Relaxed structures: P63/mmc Mg(10-11) on C2/m TiO(001)

6 cells of Mg(10-11) on 6 of TiO(001), with [1-10-1] along [130]; the film is strained by +2.5% and +0.9% in the plane and −1.3% along its normal. The learned potential PET-MAD placed the film on the substrate, for up to three pairs of terminations. DFT then relaxed up to 6 Å on each side of the interface, with the rest of the substrate held and the rest of the film rigid, and the same atoms of each slab alone.

The interface (Mg60O90Ti90), relaxed in r2SCAN+rVV10:
240
Lattice="-6.1924 4.6453 0 -6.1924 -13.9359 0 0 0 40.32" pbc="T T F"
O -6.199 -13.554 6.547
O -8.263 -8.909 6.547
O -4.135 -8.909 6.547
O -6.199 -4.263 6.547
O -2.071 -4.263 6.547
O -4.135 0.382 6.547
Ti -6.191 -11.888 7.293
Ti -8.255 -7.242 7.293
Ti -4.127 -7.242 7.293
Ti -6.191 -2.597 7.293
Ti -2.062 -2.597 7.293
Ti -4.127 2.048 7.293
O -8.259 -11.738 7.383
O -10.323 -7.092 7.383
O -6.195 -7.092 7.383
O -8.259 -2.447 7.383
O -4.131 -2.447 7.383
O -6.195 2.198 7.383
Ti -8.257 -9.845 8.104
Ti -10.322 -5.199 8.104
Ti -6.193 -5.199 8.104
Ti -8.257 -0.554 8.104
Ti -4.129 -0.554 8.104
Ti -6.193 4.091 8.104
O -10.322 -10.016 8.258
O -6.194 -10.016 8.258
O -8.258 -5.37 8.258
O -4.129 -5.37 8.258
O -6.193 -0.725 8.258
O -2.065 -0.725 8.258
Ti -10.327 -8.133 9.163
Ti -6.199 -8.133 9.163
Ti -8.263 -3.488 9.163
Ti -4.135 -3.488 9.163
Ti -6.199 1.157 9.163
Ti -2.071 1.157 9.163
O -8.257 -10.934 10.045
O -10.321 -6.289 10.045
O -6.193 -6.289 10.045
O -8.257 -1.644 10.045
O -4.129 -1.644 10.045
O -6.193 3.001 10.045
Ti -6.192 -11.089 10.096
Ti -8.256 -6.444 10.096
Ti -4.128 -6.444 10.096
Ti -6.192 -1.799 10.096
Ti -2.063 -1.799 10.096
Ti -4.128 2.847 10.096
Ti -6.191 -13.719 10.964
O -10.321 -9.175 10.997
O -6.193 -9.175 10.997
Ti -8.255 -9.073 10.964
Ti -4.127 -9.073 10.964
O -8.257 -4.53 10.997
O -4.129 -4.53 10.997
Ti -6.191 -4.428 10.964
Ti -2.063 -4.428 10.964
O -6.193 0.115 10.997
O -2.065 0.115 10.997
Ti -4.127 0.217 10.964
O -6.192 -11.902 11.906
O -8.257 -7.256 11.906
O -4.128 -7.256 11.906
O -6.192 -2.611 11.906
O -2.064 -2.611 11.906
O -4.128 2.034 11.906
O -8.257 -9.974 12.842
O -10.321 -5.329 12.842
O -6.192 -5.329 12.842
O -8.257 -0.683 12.842
O -4.128 -0.683 12.842
O -6.192 3.962 12.842
Ti -10.321 -10.118 12.891
Ti -6.192 -10.118 12.891
Ti -8.257 -5.473 12.891
Ti -4.128 -5.472 12.891
Ti -6.192 -0.827 12.891
Ti -2.064 -0.827 12.891
Ti -6.192 -12.68 13.73
Ti -8.257 -8.035 13.73
Ti -4.128 -8.035 13.73
Ti -6.192 -3.389 13.73
Ti -2.064 -3.389 13.73
Ti -4.128 1.256 13.73
O -10.321 -8.269 13.828
O -6.192 -8.269 13.828
O -8.257 -3.623 13.828
O -4.128 -3.623 13.828
O -6.192 1.022 13.828
O -2.064 1.022 13.828
Ti -8.257 -11.031 14.685
Ti -10.321 -6.386 14.685
Ti -6.192 -6.386 14.685
Ti -8.257 -1.741 14.685
Ti -4.128 -1.741 14.685
Ti -6.192 2.905 14.685
O -6.192 -13.794 15.543
O -8.256 -9.149 15.543
O -4.128 -9.149 15.543
O -6.192 -4.503 15.543
O -2.064 -4.503 15.543
O -4.128 0.142 15.543
Ti -10.321 -9.383 15.64
Ti -6.192 -9.383 15.64
Ti -8.257 -4.737 15.64
Ti -4.128 -4.737 15.64
Ti -6.192 -0.092 15.64
Ti -2.064 -0.092 15.64
O -8.257 -12.089 16.529
Ti -6.192 -11.945 16.48
O -10.321 -7.443 16.529
O -6.192 -7.443 16.529
Ti -8.257 -7.299 16.48
Ti -4.128 -7.299 16.48
O -8.257 -2.798 16.529
O -4.128 -2.798 16.529
Ti -6.192 -2.654 16.48
Ti -2.064 -2.654 16.48
O -6.192 1.847 16.529
Ti -4.128 1.991 16.48
O -10.318 -10.165 17.464
O -6.195 -10.167 17.463
O -8.255 -5.516 17.459
O -4.127 -5.517 17.459
O -6.19 -0.873 17.462
O -2.06 -0.874 17.47
O -6.186 -12.868 18.416
Ti -10.319 -8.374 18.429
Ti -6.188 -8.378 18.425
O -8.254 -8.221 18.396
O -4.127 -8.22 18.399
Ti -8.252 -3.728 18.434
Ti -4.132 -3.723 18.423
O -6.185 -3.572 18.404
O -2.058 -3.562 18.396
Ti -6.177 0.92 18.424
Ti -2.052 0.914 18.436
O -4.119 1.078 18.409
O -8.248 -11.184 19.343
Ti -6.189 -10.927 19.314
O -10.317 -6.531 19.324
O -6.189 -6.531 19.322
Ti -8.254 -6.282 19.301
Ti -4.129 -6.284 19.298
O -8.251 -1.892 19.331
O -4.116 -1.882 19.316
Ti -6.179 -1.634 19.309
Ti -2.051 -1.634 19.331
O -6.18 2.759 19.32
Ti -4.118 3.016 19.315
Ti -8.243 -9.317 20.219
Ti -10.31 -4.668 20.213
Ti -6.192 -4.665 20.227
Ti -8.255 -0.028 20.162
Ti -4.108 -0.018 20.224
Ti -6.185 4.607 20.252
O -8.245 -7.491 21.047
O -6.173 -12.122 21.071
O -4.123 -7.466 21.071
O -2.057 -2.874 21.084
O -6.197 -2.823 21.063
O -4.104 1.838 21.061
Ti -8.238 -12.19 21.245
Ti -6.19 -7.565 21.188
Ti -10.303 -7.54 21.209
Ti -8.26 -2.907 21.229
Ti -4.128 -2.825 21.23
Ti -6.168 1.795 21.228
Ti -10.311 -10.282 22.043
Ti -6.173 -10.325 22.011
Ti -8.236 -5.72 22.008
Ti -4.189 -5.668 22.011
O -8.26 -0.982 22.015
Ti -6.141 -1.032 22.014
O -8.243 -10.277 22.101
O -6.195 -5.668 22.07
O -10.321 -5.624 22.105
Ti -2.043 -1.073 22.068
O -4.097 -0.897 22.143
O -6.159 3.706 22.212
Mg -1.987 -3.963 23.18
Mg -6.605 -13.109 23.848
Mg -4.088 -9.044 23.771
Mg -3.778 0.529 23.822
Mg -8.202 -10.37 24.147
Mg -7.249 -3.825 24.1
Mg -6.062 2.505 24.108
Mg -9.751 -7.758 24.236
Mg -6.515 -7.331 24.324
Mg -4.343 -2.977 24.281
Mg -3.371 -6.286 24.829
Mg -6.446 -0.917 24.978
Mg -5.637 -11.009 26.095
Mg -8.63 -5.719 26.281
Mg -1.657 -1.013 26.345
Mg -10.92 -9.581 26.506
Mg -5.546 -4.962 26.484
Mg -2.339 -4.031 26.525
Mg -8.594 -11.958 26.57
Mg -5.374 1.27 26.666
Mg -7.827 -8.805 26.823
Mg -4.694 -8.103 26.882
Mg -7.757 -2.742 27.004
Mg -4.578 -1.867 27.045
Mg -6.699 -12.823 28.896
Mg -9.795 -7.403 28.896
Mg -6.699 -6.629 28.896
Mg -3.602 -5.855 28.896
Mg -6.699 -0.436 28.896
Mg -3.602 0.339 28.896
Mg -8.959 -10.52 29.312
Mg -5.863 -9.746 29.312
Mg -8.959 -4.326 29.312
Mg -5.863 -3.552 29.312
Mg -2.767 -2.778 29.312
Mg -5.863 2.642 29.312
Mg -11.002 -9.084 31.266
Mg -7.906 -8.31 31.266
Mg -4.81 -7.536 31.266
Mg -7.906 -2.116 31.266
Mg -4.81 -1.342 31.266
Mg -1.714 -0.568 31.266
Mg -7.065 -11.423 31.711
Mg -10.161 -6.003 31.711
Mg -7.065 -5.229 31.711
Mg -3.969 -4.455 31.711
Mg -7.065 0.965 31.711
Mg -3.969 1.739 31.711
Mg -9.123 -9.978 33.693
Mg -6.026 -9.204 33.693
Mg -9.123 -3.784 33.693
Mg -6.026 -3.01 33.693
Mg -2.93 -2.236 33.693
Mg -6.026 3.184 33.693
Mg -11.347 -7.709 34.056
Mg -8.251 -6.935 34.056
Mg -5.155 -6.16 34.056
Mg -8.251 -0.741 34.056
Mg -5.155 0.033 34.056
Mg -2.059 0.808 34.056

The strained slab of P63/mmc Mg(10-11) alone (Mg60), relaxed in r2SCAN+rVV10:
60
Lattice="-6.1924 4.6453 0 -6.1924 -13.9359 0 0 0 23.04" pbc="T T F"
Mg -7.338 -10.242 6.444
Mg -4.242 -9.468 6.444
Mg -7.338 -4.048 6.444
Mg -4.242 -3.274 6.444
Mg -1.146 -2.5 6.444
Mg -4.242 2.92 6.444
Mg -6.472 -13.398 6.813
Mg -9.568 -7.979 6.813
Mg -6.472 -7.204 6.813
Mg -3.375 -6.43 6.813
Mg -6.472 -1.011 6.813
Mg -3.375 -0.236 6.813
Mg -8.525 -11.95 8.817
Mg -5.429 -11.175 8.817
Mg -8.525 -5.756 8.817
Mg -5.429 -4.981 8.817
Mg -2.333 -4.207 8.817
Mg -5.429 1.212 8.817
Mg -10.781 -9.639 9.257
Mg -7.685 -8.865 9.257
Mg -4.589 -8.091 9.257
Mg -7.685 -2.671 9.257
Mg -4.589 -1.897 9.257
Mg -1.492 -1.123 9.257
Mg -6.632 -12.829 11.312
Mg -9.729 -7.409 11.312
Mg -6.632 -6.635 11.312
Mg -3.536 -5.861 11.312
Mg -6.632 -0.442 11.312
Mg -3.536 0.333 11.312
Mg -8.893 -10.526 11.728
Mg -5.797 -9.752 11.728
Mg -8.893 -4.332 11.728
Mg -5.797 -3.558 11.728
Mg -2.701 -2.784 11.728
Mg -5.797 2.636 11.728
Mg -10.936 -9.09 13.682
Mg -7.84 -8.316 13.682
Mg -4.744 -7.542 13.682
Mg -7.84 -2.122 13.682
Mg -4.744 -1.348 13.682
Mg -1.648 -0.574 13.682
Mg -6.999 -11.429 14.127
Mg -10.095 -6.009 14.127
Mg -6.999 -5.235 14.127
Mg -3.902 -4.461 14.127
Mg -6.999 0.959 14.127
Mg -3.902 1.733 14.127
Mg -9.056 -9.984 16.109
Mg -5.96 -9.209 16.109
Mg -9.056 -3.79 16.109
Mg -5.96 -3.016 16.109
Mg -2.864 -2.241 16.109
Mg -5.96 3.178 16.109
Mg -11.281 -7.715 16.472
Mg -8.185 -6.94 16.472
Mg -5.089 -6.166 16.472
Mg -8.185 -0.747 16.472
Mg -5.089 0.027 16.472
Mg -1.993 0.802 16.472

The interface (Mg60O90Ti90), relaxed in r2SCAN+rVV10:
240
Lattice="-6.1924 4.6453 0 -6.1924 -13.9359 0 0 0 40.32" pbc="T T F"
O -10.322 -8.901 6.805
O -6.194 -8.901 6.805
O -8.258 -4.256 6.805
O -4.13 -4.256 6.805
O -6.194 0.39 6.805
O -2.065 0.39 6.805
Ti -6.193 -13.551 6.995
Ti -8.257 -8.905 6.995
Ti -4.129 -8.905 6.995
Ti -6.193 -4.26 6.995
Ti -2.064 -4.26 6.995
Ti -4.129 0.385 6.995
O -6.194 -11.734 7.748
O -8.258 -7.088 7.748
O -4.13 -7.088 7.748
O -6.194 -2.443 7.748
O -2.066 -2.443 7.748
O -4.13 2.202 7.748
Ti -8.258 -11.773 7.843
Ti -10.322 -7.128 7.843
Ti -6.193 -7.128 7.843
Ti -8.258 -2.483 7.843
Ti -4.129 -2.482 7.843
Ti -6.193 2.163 7.843
Ti -10.329 -9.907 8.666
Ti -6.2 -9.908 8.666
Ti -8.264 -5.262 8.666
Ti -4.136 -5.262 8.666
Ti -6.2 -0.617 8.666
Ti -2.072 -0.617 8.666
Ti -6.195 -12.788 9.621
Ti -8.259 -8.142 9.621
Ti -4.131 -8.142 9.621
Ti -6.195 -3.497 9.621
Ti -2.067 -3.497 9.621
Ti -4.131 1.148 9.621
O -10.324 -8.059 9.664
O -6.196 -8.059 9.664
O -8.26 -3.414 9.664
O -4.132 -3.414 9.664
O -6.196 1.231 9.664
O -2.068 1.231 9.664
Ti -8.258 -10.808 10.534
Ti -10.323 -6.163 10.534
Ti -6.194 -6.163 10.534
Ti -8.258 -1.517 10.534
Ti -4.13 -1.517 10.534
Ti -6.194 3.128 10.534
O -6.195 -10.898 10.561
O -8.259 -6.252 10.561
O -4.131 -6.253 10.561
O -6.195 -1.607 10.561
O -2.067 -1.607 10.561
O -4.131 3.038 10.561
O -6.198 -13.636 11.464
O -8.262 -8.991 11.464
O -4.134 -8.991 11.464
O -6.198 -4.346 11.464
O -2.069 -4.346 11.464
O -4.134 0.3 11.464
Ti -6.192 -11.858 12.448
O -8.257 -11.715 12.399
Ti -8.257 -7.213 12.448
Ti -4.128 -7.213 12.448
O -10.321 -7.069 12.399
O -6.192 -7.069 12.399
Ti -6.192 -2.568 12.448
Ti -2.064 -2.568 12.448
O -8.257 -2.424 12.399
O -4.128 -2.424 12.399
Ti -4.128 2.077 12.448
O -6.192 2.221 12.399
Ti -8.257 -9.775 13.287
Ti -10.321 -5.13 13.287
Ti -6.192 -5.13 13.287
Ti -8.257 -0.485 13.287
Ti -4.128 -0.485 13.287
Ti -6.192 4.161 13.287
O -10.321 -10.009 13.384
O -6.192 -10.009 13.384
O -8.257 -5.364 13.384
O -4.128 -5.364 13.384
O -6.192 -0.719 13.384
O -2.064 -0.719 13.384
Ti -10.321 -8.127 14.242
Ti -6.192 -8.127 14.242
Ti -8.257 -3.481 14.242
Ti -4.128 -3.481 14.242
Ti -6.192 1.164 14.242
Ti -2.064 1.164 14.242
O -8.257 -10.889 15.1
O -10.321 -6.244 15.1
O -6.192 -6.244 15.1
O -8.257 -1.599 15.1
O -4.128 -1.599 15.1
O -6.192 3.047 15.1
Ti -6.192 -11.123 15.197
Ti -8.257 -6.478 15.197
Ti -4.128 -6.478 15.197
Ti -6.192 -1.833 15.197
Ti -2.064 -1.833 15.197
Ti -4.128 2.813 15.197
Ti -6.192 -13.685 16.037
Ti -8.257 -9.04 16.037
Ti -4.128 -9.04 16.037
Ti -6.192 -4.395 16.037
Ti -2.064 -4.395 16.037
Ti -4.128 0.25 16.037
O -10.321 -9.184 16.085
O -6.192 -9.184 16.085
O -8.257 -4.539 16.085
O -4.128 -4.539 16.085
O -6.192 0.107 16.085
O -2.064 0.107 16.085
O -6.192 -11.902 17.022
O -8.257 -7.256 17.022
O -4.128 -7.256 17.022
O -6.192 -2.611 17.022
O -2.064 -2.611 17.022
O -4.128 2.034 17.022
O -10.325 -5.337 17.938
O -6.195 -5.347 17.938
O -8.258 -0.7 17.943
O -4.133 -0.693 17.929
O -6.191 3.955 17.948
Ti -10.32 -10.113 17.999
Ti -6.198 -10.113 18.004
O -8.256 -9.985 17.953
Ti -8.257 -5.473 17.989
Ti -4.127 -5.474 17.983
Ti -6.2 -0.819 17.997
Ti -2.067 -0.821 17.992
Ti -6.199 -12.697 18.84
Ti -8.249 -8.054 18.846
Ti -4.129 -8.057 18.842
Ti -6.197 -3.419 18.827
Ti -2.065 -3.413 18.832
Ti -4.136 1.227 18.83
O -10.319 -8.276 18.926
O -6.189 -8.294 18.947
O -8.259 -3.636 18.924
O -4.133 -3.635 18.902
O -6.198 1.011 18.936
O -2.071 1.014 18.935
Ti -8.262 -11.048 19.802
Ti -10.322 -6.403 19.757
Ti -6.197 -6.421 19.76
Ti -8.264 -1.768 19.787
Ti -4.128 -1.752 19.752
Ti -6.199 2.883 19.771
O -4.134 0.146 20.64
O -6.208 -13.824 20.657
Ti -10.322 -9.393 20.735
O -8.248 -9.183 20.681
O -4.122 -9.177 20.667
Ti -8.262 -4.803 20.7
Ti -4.125 -4.779 20.689
O -6.205 -4.552 20.667
O -2.068 -4.522 20.651
Ti -6.188 -0.175 20.734
Ti -2.082 -0.162 20.72
Ti -6.182 -9.44 20.767
Ti -6.198 -11.985 21.547
O -4.137 -2.827 21.526
O -8.308 -12.116 21.641
O -10.284 -7.397 21.628
Ti -8.212 -7.361 21.591
Ti -4.111 -7.324 21.598
Ti -6.179 -2.68 21.552
Ti -2.113 -2.679 21.595
Ti -4.188 2.048 21.593
O -8.276 -2.843 21.662
O -6.203 1.79 21.685
O -6.173 -7.437 21.771
O -4.29 -5.582 22.491
O -5.946 -10.296 22.647
O -10.471 -10.189 22.563
O -8.245 -5.557 22.574
O -6.099 -1.02 22.553
O -1.963 -0.923 22.615
Mg -6.211 -5.556 23.181
Mg -10.115 -6.137 23.293
Mg -2.621 0.824 23.517
Mg -6.064 4.038 23.497
Mg -6.218 0.696 23.599
Mg -8.413 -3.597 23.681
Mg -5.984 -8.566 23.754
Mg -3.169 -4.699 23.823
Mg -9.148 -9.424 23.893
Mg -5.58 -2.213 24.23
Mg -6.614 -11.411 24.259
Mg -2.44 -1.905 24.379
Mg -7.757 -7.15 25.794
Mg -4.597 -6.542 25.95
Mg -10.753 -7.989 26.087
Mg -7.677 -1.045 26.125
Mg -4.457 -0.187 26.099
Mg -1.364 0.47 26.221
Mg -9.837 -11.129 26.308
Mg -9.977 -4.9 26.27
Mg -6.824 -4.185 26.354
Mg -6.671 2.062 26.448
Mg -3.772 -3.433 26.568
Mg -6.879 -10.122 26.665
Mg -8.848 -8.875 28.509
Mg -5.752 -8.101 28.509
Mg -8.848 -2.681 28.509
Mg -5.752 -1.907 28.509
Mg -2.656 -1.133 28.509
Mg -5.752 4.287 28.509
Mg -8.013 -11.992 28.925
Mg -11.109 -6.572 28.925
Mg -8.013 -5.798 28.925
Mg -4.917 -5.024 28.925
Mg -8.013 0.396 28.925
Mg -4.917 1.17 28.925
Mg -10.056 -10.556 30.88
Mg -6.96 -9.781 30.88
Mg -10.056 -4.362 30.88
Mg -6.96 -3.588 30.88
Mg -3.863 -2.813 30.88
Mg -6.96 2.606 30.88
Mg -6.118 -12.894 31.325
Mg -9.214 -7.475 31.325
Mg -6.118 -6.701 31.325
Mg -3.022 -5.926 31.325
Mg -6.118 -0.507 31.325
Mg -3.022 0.267 31.325
Mg -8.176 -11.45 33.306
Mg -5.08 -10.675 33.306
Mg -8.176 -5.256 33.306
Mg -5.08 -4.481 33.306
Mg -1.984 -3.707 33.306
Mg -5.08 1.712 33.306
Mg -10.401 -9.18 33.669
Mg -7.304 -8.406 33.669
Mg -4.208 -7.632 33.669
Mg -7.304 -2.212 33.669
Mg -4.208 -1.438 33.669
Mg -1.112 -0.664 33.669
